Relaxed crystal structures

P3BrCl14 (I4/m), relaxed in r2SCAN+rVV10:
{"group": "I4/m", "cell": {"a": 8.668, "c": 12.057}, "sites": [["P", "2a", 0, 0, 0], ["P", "4d", 0, 0.5, 0.25], ["Br", "2b", 0, 0, 0.5], ["Cl", "4e", 0, 0, 0.1776], ["Cl", "8h", 0.1084, 0.2248, 0], ["Cl", "16i", 0.0503, 0.3221, 0.3434]]}

BeZr6Br12 (R-3), relaxed in r2SCAN+rVV10:
{"group": "R-3", "cell": {"a": 13.727, "c": 9.336}, "sites": [["Be", "3a", 0, 0, 0], ["Zr", "18f", 0.156, 0.0441, 0.1474], ["Br", "18f", 0.311, 0.2307, 0.0014], ["Br", "18f", 0.1282, 0.1788, 0.3292]]}

Br2O5 (P21/c), relaxed in r2SCAN+rVV10:
{"group": "P2_1/c", "cell": {"a": 11.283, "b": 5.415, "c": 7.88, "beta": 113.91}, "sites": [["Br", "4e", 0.1338, 0.0692, 0.262], ["Br", "4e", 0.3772, 0.7266, 0.2521], ["O", "4e", 0.0477, 0.8271, 0.1629], ["O", "4e", 0.1809, 0.0358, 0.484], ["O", "4e", 0.52, 0.8459, 0.3555], ["O", "4e", 0.3426, 0.5782, 0.4044], ["O", "4e", 0.2813, 1.0322, 0.2208]]}

Sc2CBr2 (P-3m1), relaxed in r2SCAN+rVV10:
{"group": "P-3m1", "cell": {"a": 3.504, "c": 9.36}, "sites": [["C", "1a", 0, 0, 0], ["Sc", "2d", "1/3", "2/3", 0.1293], ["Br", "2d", "2/3", "1/3", 0.3244]]}

Te2Br (Pmmn), relaxed in r2SCAN:
{"group": "Pmmn", "origin": 2, "cell": {"a": 15.057, "b": 4.022, "c": 7.86}, "sites": [["Te", "4f", 0.3478, 0.25, 0.8328], ["Te", "4f", 0.6205, 0.25, -0.0869], ["Br", "4f", 0.4198, 0.25, 0.3416]]}

(BrF5)(ClF5) (Cm), relaxed in r2SCAN+rVV10:
{"group": "Cm", "cell": {"a": 7.017, "b": 6.191, "c": 7.648, "beta": 90.34}, "sites": [["Br", "2a", 0.17, 0, 0.25], ["F", "2a", 0.355, 0, 0.3981], ["F", "2a", 0.3512, 0, 0.0878], ["F", "2a", 0.0232, 0, 0.4441], ["F", "4b", 0.1906, 0.288, 0.2608], ["Cl", "2a", 0.82, 0, 0.7536], ["F", "2a", 0.6534, 0, 0.8957], ["F", "2a", 0.6503, 0, 0.601], ["F", "2a", 0.9737, 0, 0.9325], ["F", "4b", 0.8084, 0.2718, 0.7619]]}

Sc2CBr2 (P-3m1), relaxed in r2SCAN+D4:
{"group": "P-3m1", "cell": {"a": 3.505, "c": 9.434}, "sites": [["C", "1a", 0, 0, 0], ["Sc", "2d", "1/3", "2/3", 0.1282], ["Br", "2d", "2/3", "1/3", 0.3217]]}
